Relaxed structures: amorphous Ti40La34Al26 oxide

A learned potential made each cell by melting and quenching, and DFT then relaxed it at 0 K.

A cell of the glass, with its volume free (Al10La12O63Ti15), relaxed in r2SCAN+rVV10:
100
Lattice="10.9714 0 0 0 10.9714 0 0 0 10.9714" pbc="T T T"
Al 8.691 7.971 0.018
O 9.626 6.495 0.102
O 1.698 2.436 0.496
Ti 10.91 10.305 0.496
O 6.337 4.727 0.621
Ti 10.937 2.093 0.786
O 7.327 2.52 0.939
O 3.544 6.118 0.957
O 9.451 0.627 1.127
Al 7.692 0.797 1.12
O 4.913 9.335 1.051
La 5.885 7.015 1.264
O 10.681 8.782 1.443
O 4.339 3.121 1.555
O 8.069 7.932 1.66
La 2.051 8.041 1.678
O 0.807 0.348 1.842
La 2.149 4.282 1.897
Ti 9.853 6.43 1.944
O 0.636 6.077 1.968
O 8.828 4.813 2.225
Ti 7.058 3.969 2.271
O 0.019 3.054 2.444
O 3.685 0.642 2.612
O 7.121 10.951 2.554
Al 2.04 0.176 3.099
O 5.933 5.244 3.074
Ti 4.355 2.234 3.186
O 6.208 2.604 3.23
O 4.792 7.641 3.316
La 9.006 9.622 3.28
O 2.179 9.418 3.44
O 9.896 7.39 3.544
La 5.282 9.913 3.624
Ti 9.88 3.567 3.815
O 3.186 3.346 3.962
Ti 4.543 6.015 4.066
O 2.71 6.055 4.071
O 8.086 3.531 4.281
O 1.875 0.866 4.69
O 7.251 8.995 4.703
O 5.18 1.279 4.877
O 10.559 4.884 4.892
Ti 6.922 2.147 4.986
O 10.232 2.24 5.01
Al 10.313 6.676 5.053
O 10.203 10.122 5.233
O 8.058 0.944 5.688
O 0.849 7.242 5.717
O 4.633 5.914 5.824
O 3.918 10.114 5.797
La 1.558 2.817 5.912
O 8.733 6.74 5.85
La 1.471 9.711 5.878
Al 9.842 0.694 5.973
Ti 2.535 6.443 6.015
Al 7.576 8.069 6.128
Al 4.35 0.786 6.339
O 6.575 3.043 6.51
La 8.714 4.516 6.754
O 5.925 8.034 6.94
O 0.391 0.972 6.98
O 2.424 4.982 7.002
O 3.133 7.933 6.972
O 3.511 2.082 7.162
Ti 4.459 9.244 7.442
O 5.423 0.031 7.516
La 4.836 4.27 7.64
O 8.268 8.515 7.727
O 9.334 0.128 7.902
O 7.023 5.626 8.011
O 0.451 8.963 8.145
La 7.221 1.179 8.335
O 9.062 2.631 8.268
Ti 9.667 9.385 8.395
O 2.946 10.148 8.391
Al 10.524 1.613 8.466
O 0.862 2.932 8.472
O 10.017 5.174 8.521
Ti 6.274 7.182 8.635
O 4.76 6.269 9.139
Al 1.867 9.007 9.202
O 5.279 9.003 9.242
O 6.383 3.141 9.346
Al 0.285 4.317 9.396
La 2.515 1.436 9.465
O 3.905 3.807 9.895
O 2.462 7.552 9.921
O 0.057 0.875 10.03
La 8.277 4.585 10.154
Ti 3.142 5.92 10.155
O 7.259 7.311 10.183
O 9.467 9.342 10.208
O 1.587 5.043 10.29
O 4.695 1.141 10.476
Ti 5.328 10.294 10.584
O 10.294 3.484 10.729
O 7.049 10.888 10.65
Ti 5.248 3.041 10.837
O 1.59 9.812 10.76

A cell of the glass, with its volume free (Al9La13O63Ti15), relaxed in r2SCAN+rVV10:
100
Lattice="10.9079 0 0 0 10.9079 0 0 0 10.9079" pbc="T T T"
O 2.867 5.159 0.13
Al 2.322 2.402 0.199
Ti 8.983 8.052 0.23
Ti 8.442 4.71 0.3
Ti 0.886 5.257 0.328
O 7.226 8.451 0.334
O 7.571 2.992 0.356
Ti 3.252 6.933 0.852
O 1.385 6.959 1.127
O 3.733 8.783 1.08
O 10.015 4.876 1.175
O 0.61 10.544 1.2
La 5.261 3.961 1.309
O 5.683 1.498 1.39
O 7.272 5.53 1.45
O 8.835 0.567 1.66
O 2.832 2.162 1.841
Ti 7.416 1.681 1.88
O 9.305 7.664 1.922
O 4.457 6.258 2.004
La 3.935 0.028 2.174
Al 10.47 0.599 2.274
O 0.182 2.193 2.522
La 6.505 7.612 2.601
O 2.141 4.656 2.716
O 7.622 3.198 2.913
La 0.596 8.378 2.88
Ti 1.617 2.975 3.237
La 9.209 5.321 3.426
O 4.934 4.326 3.642
O 5.135 9.3 3.641
O 6.841 0.945 3.728
O 2.485 9.708 3.677
Ti 3.526 5.483 3.782
O 10.61 10.539 3.77
O 2.291 7.097 3.986
Al 3.587 8.372 4.342
O 7.515 6.595 4.401
O 7.946 9.622 4.384
O 4.692 6.877 4.547
Al 7.559 2.484 4.562
O 0.183 4.019 4.571
O 10.354 7.13 4.645
O 2.313 2.103 4.678
Ti 6.236 10.393 4.754
Al 9.228 10.81 4.816
O 9.099 1.643 4.903
O 4.53 0.551 5.065
O 8.416 4.009 5.247
O 2.9 4.689 5.413
La 6.075 5.196 5.692
O 6.3 2.772 5.78
Ti 10.078 3.112 5.759
La 1.745 10.717 5.77
La 1.055 6.088 5.986
O 3.333 8.819 6.033
La 8.585 8.014 6.103
O 6.666 0.349 6.387
Ti 5.095 1.538 6.444
Ti 2.568 3.034 6.421
O 6.121 8.877 6.371
O 9.634 10.264 6.418
O 0.509 2.033 6.534
Al 4.593 8.147 6.992
O 4.336 3.292 7.127
O 10.191 4.451 7.158
O 3.093 1.172 7.315
O 5.008 6.499 7.432
O 0.958 9.268 7.448
O 7.862 6.059 7.56
O 10.31 7.15 7.643
O 1.8 3.933 7.747
Al 6.257 10.14 7.787
O 8.722 1.733 7.95
O 2.182 6.896 7.931
Al 9.106 10.898 7.985
O 5.476 0.901 8.364
Ti 9.457 5.658 8.389
O 7.831 9.741 8.438
Ti 0.922 7.996 8.609
O 4.896 9.113 8.551
La 10.868 2.604 8.842
La 3.575 5.098 8.797
La 6.988 2.839 8.903
O 10.369 0.244 9.23
Ti 3.716 1.111 9.18
O 8.971 4.085 9.439
La 6.44 7.042 9.367
O 0.323 5.788 9.669
O 5.926 4.8 9.814
O 2.078 9.135 9.811
O 1.837 1.066 9.985
O 3.822 2.693 10.104
O 4.131 7.243 10.113
Al 3.849 9.068 10.131
O 8.671 6.47 10.157
O 10.483 8.725 10.184
Ti 0.687 10.321 10.308
O 4.136 10.812 10.44
O 0.959 3.407 10.861

A cell of the glass, with its volume free (Al10La12O61Ti14), relaxed in r2SCAN+rVV10:
97
Lattice="10.6892 0 0 0 10.6892 0 0 0 10.6892" pbc="T T T"
Ti 6.485 1.192 0.083
Ti 4.864 3.784 0.213
O 3.07 8.048 0.205
O 4.716 1.764 0.51
O 0.592 8.979 0.54
O 10.156 0.655 0.585
Ti 9.287 5.661 0.602
O 6.596 3.45 0.806
O 6.241 8.1 1.018
O 2.157 5.718 1.257
Ti 1.152 7.372 1.275
O 8.808 9.518 1.488
O 1.935 2.456 1.6
La 1.875 10.586 1.662
O 6.744 0.406 1.791
O 8.882 2.334 1.8
O 4.18 4.136 1.868
La 4.198 6.872 2.149
Al 7.658 3.547 2.197
O 10.336 6.66 2.214
Ti 7.071 9.183 2.229
O 8.615 4.994 2.28
Ti 9.204 0.593 2.414
Ti 2.309 4.312 2.702
O 1.886 8.23 2.686
La 4.71 1.809 2.92
O 0.166 0.28 3.173
O 0.558 4.172 3.296
O 5.42 8.842 3.441
Al 9.922 5.36 3.499
O 7.821 7.951 3.458
O 2.983 0.384 3.687
O 6.873 3.121 3.727
O 5.917 6.033 3.695
O 2.914 5.682 3.832
La 10.153 8.557 3.838
O 8.467 10.445 3.913
O 3.114 3.184 4.048
Ti 6.311 7.599 4.511
O 9.387 1.98 4.704
O 5.536 0.678 4.808
La 1.18 2.133 4.786
O 8.715 4.764 4.847
O 10.415 6.47 4.919
Ti 8.077 3.103 5.244
La 4.966 4.589 5.265
O 1.45 8.785 5.447
La 3.806 9.673 5.351
O 4.415 7.244 5.493
Al 9.162 0.37 5.567
La 2.032 6.444 5.922
O 0.619 4.351 6.092
O 9.497 9.311 6.13
Al 9.706 5.348 6.223
O 6.582 8.181 6.257
O 0.142 0.678 6.428
Ti 5.885 1.234 6.421
O 6.672 3.11 6.403
O 7.749 0.771 6.554
O 4.282 2.322 6.561
Ti 0.533 9.362 6.907
O 5.989 5.601 7.138
O 9.215 3.644 7.18
Al 5.295 7.218 7.218
O 3.396 4.814 7.267
O 5.181 10.465 7.282
O 2.251 10.272 7.542
O 1.842 2.468 7.556
O 9.08 6.25 7.61
Ti 0.323 3.643 7.85
O 3.619 7.64 7.866
O 0.68 7.804 7.874
Ti 3.672 3.224 7.997
La 7.57 9.489 7.954
Ti 1.19 0.819 8.41
La 7.395 4.337 8.541
O 0.814 5.142 8.503
Al 9.997 7.15 8.808
O 5.967 7.866 8.839
O 10.515 10.397 8.814
O 5.299 3.241 8.988
La 3.983 9.575 9.239
La 2.691 6.146 9.472
O 9.025 8.502 9.496
O 0.352 2.441 9.584
O 8.006 1.777 9.84
O 6.147 10.465 9.798
O 2.334 0.82 9.941
O 3.005 3.678 9.9
O 7.821 6.143 10.332
Al 6.31 7.019 10.315
O 10.685 6.562 10.371
O 9.388 4.071 10.516
O 5.06 5.735 10.541
Al 9.878 9.719 10.498
Al 1.912 2.482 10.562
Al 9.504 2.258 10.682

A cell of the glass, with its volume free (Al9La13O63Ti15), relaxed in r2SCAN+rVV10:
100
Lattice="10.9541 0 0 0 10.9541 0 0 0 10.9541" pbc="T T T"
O 5.033 8.749 0.091
O 1.322 10.141 0.053
O 7.469 0.938 0.23
O 9.067 3.547 0.202
O 9.776 6.798 0.174
La 3.531 0.57 0.314
O 3.999 6.049 0.343
Ti 9.183 0.427 0.494
O 9.303 9.481 0.515
Ti 5.648 5.198 0.735
O 5.957 3.421 0.849
O 2.556 2.568 0.854
O 10.327 1.582 1.391
La 0.773 6.241 1.533
O 2.794 8.271 1.583
Al 1.55 9.587 1.698
Al 9.735 3.429 1.844
O 0.473 3.894 2
O 9.033 5.24 2.014
O 5.111 0.088 2.114
O 2.272 0.07 2.322
O 7.563 8.106 2.274
O 6.003 5.915 2.43
O 0.126 8.739 2.351
La 6.662 1.768 2.511
La 5.29 8.62 2.48
Ti 9.078 9.089 2.466
O 8.556 10.834 2.497
Ti 2.343 3.188 2.576
O 2.506 4.965 3.121
Ti 7.902 6.145 3.11
O 4.158 2.831 3.168
O 8.911 2.796 3.255
La 10.53 0.961 3.804
O 1.695 2.217 4.013
O 0.911 6.75 4.037
O 9.158 7.323 3.983
La 3.696 0.636 4.102
O 7.562 4.857 4.302
O 4.35 7.27 4.329
La 4.735 4.903 4.398
Ti 0.383 8.451 4.39
O 9.718 9.597 4.353
O 1.682 9.674 4.443
Al 1.419 5.187 4.59
O 5.198 9.749 4.623
O 6.166 1.477 4.847
O 10.899 4.242 5.036
Ti 9.098 3.719 5.067
O 6.795 7.69 5.324
Ti 8.403 8.42 5.448
O 9.235 2.011 5.631
Ti 4.928 8.33 5.63
O 2.624 4.723 5.767
O 0.466 0.534 5.972
Ti 6.72 0.568 6.306
O 0.377 8.462 6.285
O 7.964 10.114 6.274
Ti 1.714 10.138 6.436
O 2.962 0.603 6.455
O 3.195 8.725 6.501
La 1.632 2.749 6.566
O 5.19 5.488 6.623
O 8.633 4.552 6.656
O 8.936 7.458 6.888
O 4.222 2.849 7.225
O 5.323 10.862 7.25
La 9.755 0.54 7.545
Al 10.533 7.577 7.538
O 5.442 8.138 7.709
O 7.493 1.369 7.789
O 0.147 5.912 7.848
Al 9.864 4.527 7.902
Ti 4.166 4.67 7.886
La 7.065 6.293 7.922
Ti 4.031 1.237 8.039
Al 3.724 8.074 8.017
O 10.691 2.986 8.066
O 1.141 10.227 8.124
O 3.328 6.448 8.503
O 2.344 4.161 8.561
O 10.584 8.495 9.037
O 2.552 1.421 9.053
O 5.475 4.545 9.093
O 8.771 5.046 9.149
Ti 1.58 5.708 9.117
O 7.848 8.247 9.33
O 3.187 9.072 9.34
La 6.286 9.853 9.292
O 5.157 1.1 9.556
Al 1.297 9.175 9.559
La 7.102 2.782 9.712
O 9.852 0.832 9.821
Al 9.314 8.207 10.25
O 1.632 7.393 10.268
La 0.663 2.566 10.361
O 0.75 4.922 10.469
Al 8.806 5.332 10.939
O 7.083 5.817 10.877
Ti 3.48 7.738 10.897

A cell of the glass, with its volume free (Al10La12O63Ti15), relaxed in r2SCAN+rVV10:
100
Lattice="11.0062 0 0 0 11.0062 0 0 0 11.0062" pbc="T T T"
La 3.84 7.083 0.086
O 9.407 8.903 0.131
O 8.306 4.138 0.34
La 4.084 1.618 0.435
O 8.105 0.332 0.481
O 5.937 8.542 0.567
Ti 9.849 10.604 0.649
O 3.783 4.518 0.706
O 0.034 3.726 0.814
Al 9.569 7.305 0.834
Ti 6.507 10.268 0.776
Ti 1.907 4.092 0.854
Ti 1.674 10.26 0.871
O 5.812 3.055 1.242
O 1.866 6.061 1.195
O 2.505 8.63 1.604
O 8.192 6.794 1.745
La 7.971 2.407 1.793
O 5.669 5.952 1.798
O 0.109 9.865 1.849
O 5.335 0.023 1.87
O 2.492 0.425 1.863
O 10.073 1.213 2.02
Al 4.961 4.375 2.008
O 10.669 7.272 2.314
Ti 6.623 7.667 2.308
O 1.919 3.366 2.485
Ti 1.481 7.255 2.467
O 7.502 9.603 2.495
Ti 0.007 2.644 2.612
O 9.65 3.67 3.121
O 4.858 7.983 3.115
La 3.723 9.997 3.561
O 6.756 1.564 3.698
O 4.677 3.91 3.698
La 10.137 9.437 3.878
La 9.043 5.862 4.012
O 1.924 6.372 4.027
O 7.204 7.297 4.038
Ti 7.053 10.723 3.999
O 0.593 2.07 4.291
O 1.524 9.114 4.37
Al 5.421 2.421 4.472
O 3.956 1.47 4.702
La 5.192 6.245 4.678
O 7.139 4.707 4.85
O 5.727 10.087 4.924
La 2.281 3.753 4.999
O 8.4 10.467 5.103
O 10.336 7.572 5.2
Al 0.889 6.792 5.471
O 0.301 5.108 5.692
Al 0.389 1.348 5.841
O 10.889 10.669 5.773
O 3.464 9.965 6.033
O 6.018 2.59 6.122
Ti 1.715 9.711 6.175
Al 3.642 1.187 6.421
O 3.528 5.263 6.422
O 1.925 0.75 6.477
Ti 7.2 3.919 6.46
O 4.85 7.43 6.581
O 8.791 2.837 6.731
O 1.892 7.6 6.693
O 0.421 2.772 6.909
O 3.292 2.844 7.045
O 8.832 5.341 7.031
Ti 10.535 4.381 7.306
O 7.618 8.305 7.28
La 5.583 9.484 7.251
Ti 3.462 6.808 7.524
La 9.43 9.845 7.456
O 6.016 4.72 7.614
O 4.671 0.597 7.715
Al 4.268 4.103 7.86
O 7.496 0.474 7.99
O 1.165 9.828 8.015
Ti 8.332 6.855 8.058
Ti 8.79 2.024 8.335
O 10.126 0.803 8.414
O 0.553 5.423 8.366
O 9.945 7.698 8.425
Ti 5.99 1.366 8.799
O 3.797 8.352 8.777
La 1.296 1.424 8.9
O 3.873 5.595 8.964
O 9.945 3.471 9.119
O 4.825 2.86 9.218
Al 2.272 9.158 9.171
O 7.351 2.642 9.297
Al 0.191 6.852 9.336
O 7.476 6.493 9.527
O 1.513 7.795 9.974
La 6.362 4.605 10.19
O 5.738 0.288 10.254
O 2.709 10.483 10.281
O 2.158 2.72 10.628
O 0.27 0.119 10.705
Al 9.872 4.369 10.67
O 10.246 6.132 10.673

A cell of the glass, with its volume free (Al9La13O61Ti14), relaxed in r2SCAN+rVV10:
97
Lattice="10.9068 0 0 0 10.9068 0 0 0 10.9068" pbc="T T T"
O 10.072 4.09 0.167
O 7.949 1.474 0.316
O 3.979 8.678 0.281
Al 4.166 10.467 0.299
O 2.489 0.107 0.457
O 3.215 6.014 0.509
Ti 0.701 2.908 0.671
O 0.424 6.698 0.784
O 8.304 6.197 0.948
Ti 9.213 0.423 1.085
O 5.886 7.525 1.298
O 0.738 9.258 1.314
O 8.842 9.554 1.314
O 5.369 0.047 1.405
O 10.75 1.538 1.36
O 6.418 4.242 1.555
Ti 3.941 7.214 1.639
Ti 9.988 5.3 1.69
La 4.05 3.719 1.781
O 2.099 2.45 1.899
O 0.693 4.396 2.075
Ti 6.796 6.096 2.105
Ti 0.737 7.809 2.441
La 1.492 0.198 2.787
O 8.897 4.336 2.767
O 4.759 5.951 2.772
O 2.547 7.485 2.838
O 9.003 0.731 2.899
La 7.394 2.452 2.948
O 10.17 6.788 2.982
Al 5.142 0.237 3.091
O 5.02 2.003 3.38
Al 1.286 3.51 3.482
O 7.333 6.757 3.649
La 8.526 9.174 3.611
O 3.671 10.299 3.581
O 2.922 4.088 3.871
O 0.336 9.023 3.91
O 6.606 10.632 3.963
O 1.05 1.911 4.249
O 0.25 4.245 4.761
La 9.068 5.502 4.897
La 3.636 6.113 4.901
O 8.011 3.116 5.117
Al 3.592 10.03 5.322
La 3.457 2.307 5.531
Al 0.108 8.236 5.537
O 8.819 10.692 5.542
La 9.987 1.872 5.572
O 1.078 6.777 5.6
O 9.261 7.874 5.575
O 2.256 0.103 5.801
Ti 6.765 0.026 5.873
O 4.9 0.095 5.938
O 3.392 8.438 5.962
O 5.188 3.835 6.061
Al 0.977 5.106 6.134
O 2.598 4.636 6.527
Ti 6.804 3.488 6.712
O 7.587 5.151 6.699
O 0.115 9.537 6.747
O 6.945 1.505 6.893
O 4.926 6.531 6.96
O 7.148 9.613 7.055
Al 9.179 9.767 7.144
O 10.528 4.8 7.157
Al 1.268 10.784 7.194
O 0.353 1.354 7.402
La 7.345 7.202 7.678
Ti 3.929 7.848 7.656
O 3.306 2.271 7.906
O 9.037 0.273 8.27
O 9.165 8.393 8.287
La 4.083 4.545 8.437
O 6.305 3.456 8.564
O 5.07 8.762 8.647
O 3.005 6.809 8.812
O 2.003 10.645 8.793
O 9.398 2.901 8.873
Ti 10.313 4.529 8.931
Al 10.343 1.344 8.954
La 6.841 0.365 9.119
O 9.022 5.734 9.225
Ti 2.976 1.612 9.503
O 1.14 5.105 9.53
O 6.073 6.294 9.672
O 4.521 0.505 9.751
O 0.988 8.266 9.77
O 0.975 2.166 9.874
O 7.149 8.938 10.089
La 7.614 4.13 10.348
Ti 1.749 6.596 10.257
Ti 5.709 7.949 10.308
O 10.48 10.82 10.292
O 3.558 3.112 10.393
Ti 1.211 9.992 10.384
La 9.442 8.05 10.478
